Relaxed crystal structures

Re3As7 (Im-3m), relaxed in r2SCAN:
{"group": "Im-3m", "cell": {"a": 8.794}, "sites": [["Re", "12e", 0.3406, 0, 0], ["As", "12d", 0.25, 0, 0.5], ["As", "16f", 0.1659, 0.1659, 0.1659]]}

Nb3P4S3 (Im-3m), relaxed in r2SCAN:
{"group": "Im-3m", "cell": {"a": 8.709}, "sites": [["Nb", "12e", 0.3357, 0, 0], ["S", "12d", 0.25, 0, 0.5], ["P", "16f", 0.1767, 0.1767, 0.1767]]}

Mo3P7 (Im-3m), relaxed in r2SCAN:
{"group": "Im-3m", "cell": {"a": 8.468}, "sites": [["Mo", "12e", 0.3341, 0, 0], ["P", "12d", 0.25, 0, 0.5], ["P", "16f", 0.1745, 0.1745, 0.1745]]}

Pt7Si3 (Im-3m), relaxed in r2SCAN:
{"group": "Im-3m", "cell": {"a": 8.469}, "sites": [["Si", "12e", 0.3352, 0, 0], ["Pt", "12d", 0.25, 0, 0.5], ["Pt", "16f", 0.1624, 0.1624, 0.1624]]}

Tc3As7 (Im-3m), relaxed in r2SCAN:
{"group": "Im-3m", "cell": {"a": 8.765}, "sites": [["Tc", "12e", 0.3417, 0, 0], ["As", "12d", 0.25, 0, 0.5], ["As", "16f", 0.1657, 0.1657, 0.1657]]}

Re3P7 (Im-3m), relaxed in r2SCAN:
{"group": "Im-3m", "cell": {"a": 8.363}, "sites": [["Re", "12e", 0.3369, 0, 0], ["P", "12d", 0.25, 0, 0.5], ["P", "16f", 0.1683, 0.1683, 0.1683]]}

Y3S7 (Im-3m), relaxed in r2SCAN:
{"group": "Im-3m", "cell": {"a": 9.441}, "sites": [["Y", "12e", 0.329, 0, 0], ["S", "12d", 0.25, 0, 0.5], ["S", "16f", 0.1851, 0.1851, 0.1851]]}

Re3Ge3As4 (Im-3m), relaxed in r2SCAN:
{"group": "Im-3m", "cell": {"a": 8.78}, "sites": [["Re", "12e", 0.338, 0, 0], ["Ge", "12d", 0.25, 0, 0.5], ["As", "16f", 0.1631, 0.1631, 0.1631]]}
